Relaxed structures from a DFT study of SiMe3(NHSiMe3) adsorbed on Ge(100)-(2×1), with one Cl on each dimer atom

They can include metastable forms and reference structures, such as a clean host or a free molecule. Learned potentials proposed many of the starting structures, and made any amorphous part.

A slab (C6Cl8Ge56H35NSi2), relaxed in r2SCAN+rVV10 with the first 32 atoms held:
108
Lattice="11.3135 0 0 0 11.3135 0 0 0 35" pbc="T T F"
H 3.676 0.848 5.005
H 9.331 0.846 5
H 4.809 1.98 5.005
H 10.467 1.982 5
H 0.846 3.675 5
H 6.505 3.676 5.005
H 1.982 4.811 5
H 7.637 4.809 5.005
H 3.675 6.503 5
H 9.333 6.505 5.005
H 4.811 7.639 5
H 10.465 7.637 5.005
H 0.848 9.333 5.005
H 6.503 9.331 5
H 1.98 10.465 5.005
H 7.639 10.467 5
Ge 2.828 0 5.937
Ge 8.485 0 5.937
Ge 0 2.828 5.937
Ge 5.657 2.828 5.937
Ge 2.828 5.657 5.937
Ge 8.485 5.657 5.937
Ge 0 8.485 5.937
Ge 5.657 8.485 5.937
Ge 1.414 1.414 7.351
Ge 7.071 1.414 7.351
Ge 4.243 4.243 7.351
Ge 9.899 4.243 7.351
Ge 1.414 7.071 7.351
Ge 7.071 7.071 7.351
Ge 4.243 9.899 7.351
Ge 9.899 9.899 7.351
Ge 11.294 0.019 8.757
Ge 2.809 2.848 8.756
Ge 8.504 2.809 8.758
Ge 0.019 5.638 8.758
Ge 5.637 5.677 8.757
Ge 2.847 8.466 8.758
Ge 8.465 8.505 8.757
Ge 5.676 11.295 8.758
Ge 4.242 1.416 10.094
Ge 7.069 4.243 10.092
Ge 9.898 7.072 10.093
Ge 1.414 9.9 10.094
Ge 9.899 1.413 10.242
Ge 1.414 4.241 10.242
Ge 4.244 7.071 10.242
Ge 7.072 9.9 10.243
Ge 2.829 0.002 11.467
Ge 5.655 2.831 11.469
Ge 8.482 5.657 11.466
Ge 11.31 8.486 11.466
Ge 8.487 0 11.698
Ge 0 2.826 11.696
Ge 2.829 5.656 11.694
Ge 5.659 8.486 11.696
Ge 1.477 1.35 13.011
Ge 7.009 1.48 13.008
Ge 4.304 4.182 13.013
Ge 9.835 4.305 13.003
Ge 7.137 7.01 13.011
Ge 1.353 7.135 13.001
Ge 9.964 9.837 13.014
Ge 4.181 9.963 13.006
Ge 5.134 0.525 14.257
Ge 3.35 2.306 14.265
Ge 7.964 3.352 14.264
Ge 6.179 5.137 14.263
Ge 10.794 6.176 14.252
Ge 9.013 7.961 14.266
Ge 2.313 9 14.258
Ge 0.531 10.785 14.263
Cl 5.65 0.01 16.28
Cl 2.841 2.812 16.294
Cl 8.484 2.83 16.285
Cl 11.308 5.63 16.27
Cl 5.663 5.667 16.287
Cl 2.821 8.458 16.278
Cl 8.496 8.464 16.291
Cl 0.023 11.305 16.287
H 5.538 8.633 17.629
H 0.305 8.162 17.857
H 3.151 10.7 18.289
C 5.788 8.693 18.69
H 1.419 5.315 18.796
H 6.539 9.479 18.81
C 0.307 8.495 18.897
H 0.563 9.557 18.9
H 3.558 6.942 18.981
H 6.26 7.748 18.975
H 10.601 8.398 19.28
C 3.491 10.67 19.326
H 4.193 0.181 19.475
N 3.156 7.741 19.454
Si 4.284 9.028 19.749
C 1.145 5.684 19.788
H 0.083 5.472 19.933
Si 1.506 7.512 19.945
H 2.625 10.864 19.966
H 1.706 5.104 20.524
C 4.827 9.092 21.539
C 1.285 8.076 21.715
H 5.569 9.88 21.692
H 5.278 8.146 21.847
H 1.474 9.148 21.822
H 0.26 7.897 22.049
H 3.991 9.293 22.211
H 1.959 7.55 22.394

A slab (C6Cl8Ge56H35NSi2), relaxed in r2SCAN+rVV10 with the first 32 atoms held:
108
Lattice="11.3135 0 0 0 11.3135 0 0 0 35" pbc="T T F"
H 3.676 0.848 5.005
H 9.331 0.846 5
H 4.809 1.98 5.005
H 10.467 1.982 5
H 0.846 3.675 5
H 6.505 3.676 5.005
H 1.982 4.811 5
H 7.637 4.809 5.005
H 3.675 6.503 5
H 9.333 6.505 5.005
H 4.811 7.639 5
H 10.465 7.637 5.005
H 0.848 9.333 5.005
H 6.503 9.331 5
H 1.98 10.465 5.005
H 7.639 10.467 5
Ge 2.828 0 5.937
Ge 8.485 0 5.937
Ge 0 2.828 5.937
Ge 5.657 2.828 5.937
Ge 2.828 5.657 5.937
Ge 8.485 5.657 5.937
Ge 0 8.485 5.937
Ge 5.657 8.485 5.937
Ge 1.414 1.414 7.351
Ge 7.071 1.414 7.351
Ge 4.243 4.243 7.351
Ge 9.899 4.243 7.351
Ge 1.414 7.071 7.351
Ge 7.071 7.071 7.351
Ge 4.243 9.899 7.351
Ge 9.899 9.899 7.351
Ge 11.293 0.02 8.758
Ge 2.809 2.848 8.757
Ge 8.504 2.81 8.757
Ge 0.019 5.638 8.757
Ge 5.638 5.676 8.759
Ge 2.848 8.466 8.756
Ge 8.466 8.504 8.758
Ge 5.676 11.294 8.756
Ge 4.242 1.413 10.09
Ge 7.072 4.241 10.096
Ge 9.899 7.07 10.093
Ge 1.415 9.899 10.091
Ge 9.898 1.416 10.243
Ge 1.412 4.243 10.241
Ge 4.241 7.072 10.242
Ge 7.071 9.9 10.241
Ge 2.828 0 11.465
Ge 5.657 2.823 11.466
Ge 8.487 5.656 11.469
Ge 0.001 8.485 11.464
Ge 8.484 0.001 11.696
Ge 11.312 2.831 11.698
Ge 2.824 5.658 11.694
Ge 5.656 8.488 11.694
Ge 1.476 1.35 13.006
Ge 7.007 1.475 13.014
Ge 4.302 4.178 12.998
Ge 9.838 4.309 13.016
Ge 7.132 7.011 13.004
Ge 1.348 7.135 13.009
Ge 9.965 9.838 13.004
Ge 4.18 9.965 13.007
Ge 6.172 5.136 14.247
Ge 5.131 0.522 14.268
Ge 3.349 2.307 14.256
Ge 7.956 3.358 14.258
Ge 10.788 6.187 14.272
Ge 9.002 7.971 14.257
Ge 2.309 9.007 14.26
Ge 0.524 10.79 14.261
Cl 5.63 0 16.295
Cl 2.818 2.829 16.275
Cl 8.451 2.863 16.295
Cl 5.651 5.603 16.282
Cl 0.006 5.684 16.293
Cl 2.845 8.471 16.272
Cl 8.449 8.523 16.261
Cl 11.312 11.312 16.281
H 3.049 5.431 17.777
H 8.273 5.822 17.839
H 5.91 7.989 18.071
C 2.938 5.798 18.799
H 3.134 6.874 18.785
C 8.449 6.006 18.9
H 4.049 2.655 19.006
H 6.15 4.395 19.021
H 9.2 6.796 18.976
H 1.893 5.659 19.093
C 6.153 8.065 19.133
H 8.884 5.098 19.328
H 6.851 8.898 19.261
N 5.763 5.156 19.565
H 5.235 8.33 19.665
Si 6.875 6.468 19.797
C 3.76 3.095 19.964
Si 4.098 4.932 19.989
H 2.699 2.88 20.113
H 4.32 2.579 20.747
C 7.265 6.727 21.609
C 3.784 5.646 21.688
H 3.949 6.726 21.708
H 8.012 7.516 21.733
H 2.746 5.475 21.987
H 7.664 5.814 22.058
H 6.382 7.018 22.18
H 4.431 5.195 22.443

A slab (C6Cl8Ge56H35NSi2), relaxed in r2SCAN+rVV10 with the first 32 atoms held:
108
Lattice="11.3135 0 0 0 11.3135 0 0 0 35" pbc="T T F"
H 3.676 0.848 5.005
H 9.331 0.846 5
H 4.809 1.98 5.005
H 10.467 1.982 5
H 0.846 3.675 5
H 6.505 3.676 5.005
H 1.982 4.811 5
H 7.637 4.809 5.005
H 3.675 6.503 5
H 9.333 6.505 5.005
H 4.811 7.639 5
H 10.465 7.637 5.005
H 0.848 9.333 5.005
H 6.503 9.331 5
H 1.98 10.465 5.005
H 7.639 10.467 5
Ge 2.828 0 5.937
Ge 8.485 0 5.937
Ge 0 2.828 5.937
Ge 5.657 2.828 5.937
Ge 2.828 5.657 5.937
Ge 8.485 5.657 5.937
Ge 0 8.485 5.937
Ge 5.657 8.485 5.937
Ge 1.414 1.414 7.351
Ge 7.071 1.414 7.351
Ge 4.243 4.243 7.351
Ge 9.899 4.243 7.351
Ge 1.414 7.071 7.351
Ge 7.071 7.071 7.351
Ge 4.243 9.899 7.351
Ge 9.899 9.899 7.351
Ge 11.294 0.018 8.758
Ge 2.81 2.848 8.757
Ge 8.505 2.809 8.758
Ge 0.02 5.637 8.757
Ge 5.638 5.676 8.758
Ge 2.847 8.466 8.758
Ge 8.466 8.505 8.757
Ge 5.676 11.294 8.757
Ge 4.242 1.413 10.092
Ge 7.071 4.241 10.094
Ge 9.901 7.072 10.091
Ge 1.414 9.899 10.097
Ge 9.9 1.414 10.244
Ge 1.415 4.242 10.241
Ge 4.242 7.071 10.243
Ge 7.071 9.9 10.242
Ge 2.828 0.002 11.469
Ge 5.656 2.824 11.466
Ge 8.487 5.658 11.462
Ge -0.001 8.484 11.47
Ge 8.485 0 11.697
Ge 0.002 2.829 11.696
Ge 2.828 5.656 11.696
Ge 5.657 8.486 11.695
Ge 1.479 1.354 13.014
Ge 7.008 1.476 13.011
Ge 4.307 4.178 13.005
Ge 9.838 4.308 13.004
Ge 7.135 7.008 13.002
Ge 1.351 7.131 13.012
Ge 9.961 9.836 13.011
Ge 4.182 9.964 13.009
Ge 5.137 0.52 14.27
Ge 3.355 2.308 14.266
Ge 7.964 3.356 14.253
Ge 6.177 5.138 14.255
Ge 10.789 6.179 14.266
Ge 9.005 7.961 14.262
Ge 2.306 9.009 14.258
Ge 0.522 10.791 14.262
Cl 2.835 2.836 16.29
Cl 8.51 2.834 16.268
Cl 5.644 5.651 16.277
Cl 11.295 5.666 16.294
Cl 2.818 8.497 16.285
Cl 8.466 8.464 16.281
Cl 0.007 11.301 16.288
Cl 5.651 11.297 16.287
H 5.803 3.043 17.798
H 5.413 8.26 17.762
H 7.944 5.413 18.204
H 6.832 8.125 18.797
C 5.763 8.352 18.792
C 5.913 2.853 18.867
H 2.58 7.294 18.939
H 6.692 2.097 18.989
H 4.247 5.142 19.041
H 5.643 9.397 19.094
H 4.976 2.417 19.227
C 7.958 5.144 19.262
H 8.779 4.439 19.42
N 5.039 5.54 19.529
Si 6.327 4.41 19.816
H 8.196 6.048 19.831
C 3.013 7.583 19.9
Si 4.843 7.209 19.957
H 2.816 8.649 20.036
H 2.476 7.04 20.681
C 6.477 3.972 21.63
H 6.595 7.301 21.725
C 5.522 7.503 21.675
H 7.256 3.221 21.782
H 5.539 3.562 22.013
H 5.376 8.545 21.969
H 6.732 4.84 22.241
H 5.028 6.87 22.415

A slab (C6Cl8Ge56H35NSi2), relaxed in r2SCAN+rVV10 with the first 32 atoms held:
108
Lattice="11.3135 0 0 0 11.3135 0 0 0 35" pbc="T T F"
H 3.676 0.848 5.005
H 9.331 0.846 5
H 4.809 1.98 5.005
H 10.467 1.982 5
H 0.846 3.675 5
H 6.505 3.676 5.005
H 1.982 4.811 5
H 7.637 4.809 5.005
H 3.675 6.503 5
H 9.333 6.505 5.005
H 4.811 7.639 5
H 10.465 7.637 5.005
H 0.848 9.333 5.005
H 6.503 9.331 5
H 1.98 10.465 5.005
H 7.639 10.467 5
Ge 2.828 0 5.937
Ge 8.485 0 5.937
Ge 0 2.828 5.937
Ge 5.657 2.828 5.937
Ge 2.828 5.657 5.937
Ge 8.485 5.657 5.937
Ge 0 8.485 5.937
Ge 5.657 8.485 5.937
Ge 1.414 1.414 7.351
Ge 7.071 1.414 7.351
Ge 4.243 4.243 7.351
Ge 9.899 4.243 7.351
Ge 1.414 7.071 7.351
Ge 7.071 7.071 7.351
Ge 4.243 9.899 7.351
Ge 9.899 9.899 7.351
Ge 11.294 0.019 8.757
Ge 2.809 2.849 8.758
Ge 8.505 2.809 8.756
Ge 0.018 5.639 8.758
Ge 5.637 5.677 8.757
Ge 2.847 8.466 8.757
Ge 8.466 8.504 8.758
Ge 5.676 11.294 8.757
Ge 4.243 1.415 10.093
Ge 7.072 4.245 10.09
Ge 9.899 7.072 10.096
Ge 1.413 9.899 10.093
Ge 9.899 1.414 10.241
Ge 1.413 4.245 10.243
Ge 4.242 7.071 10.241
Ge 7.071 9.899 10.243
Ge 2.826 0.002 11.465
Ge 5.66 2.831 11.463
Ge 8.483 5.657 11.469
Ge 0.001 8.486 11.471
Ge 8.486 0 11.695
Ge 11.311 2.83 11.694
Ge 2.827 5.66 11.697
Ge 5.655 8.484 11.696
Ge 1.475 1.354 13.006
Ge 7.01 1.478 13.005
Ge 4.306 4.18 13.002
Ge 9.834 4.305 13.009
Ge 7.131 7.008 13.012
Ge 1.353 7.137 13.016
Ge 9.961 9.838 13.011
Ge 4.177 9.962 13.004
Ge 5.133 0.524 14.248
Ge 3.351 2.308 14.253
Ge 7.962 3.349 14.266
Ge 6.176 5.13 14.262
Ge 10.788 6.178 14.26
Ge 9.007 7.963 14.263
Ge 2.305 9.017 14.266
Ge 0.52 10.799 14.263
Cl 0.007 0.023 16.281
Cl 5.661 0.006 16.27
Cl 2.889 2.818 16.291
Cl 8.467 2.827 16.292
Cl 5.642 5.643 16.285
Cl 11.296 5.641 16.28
Cl 2.829 8.51 16.287
Cl 8.488 8.479 16.286
H 2.762 5.58 17.594
H 3.144 0.351 17.991
H 0.641 3.31 18.316
C 2.722 5.871 18.646
H 1.96 6.648 18.745
H 5.974 1.363 18.946
H 4.347 3.565 18.914
H 3.685 6.32 18.907
C 2.783 0.396 19.021
H 1.728 0.68 18.986
C 0.675 3.674 19.346
H 2.841 10.7 19.437
N 3.596 3.244 19.511
H 11.187 4.406 19.473
Si 2.344 4.418 19.76
C 5.587 1.178 19.952
H 0.447 2.828 20.002
Si 3.771 1.606 20.055
H 5.765 0.125 20.182
H 6.176 1.778 20.65
C 2.29 5.022 21.53
H 1.53 5.799 21.651
C 3.153 1.472 21.815
H 3.252 5.447 21.827
H 2.087 1.706 21.887
H 3.283 0.453 22.188
H 2.054 4.218 22.229
H 3.688 2.148 22.485
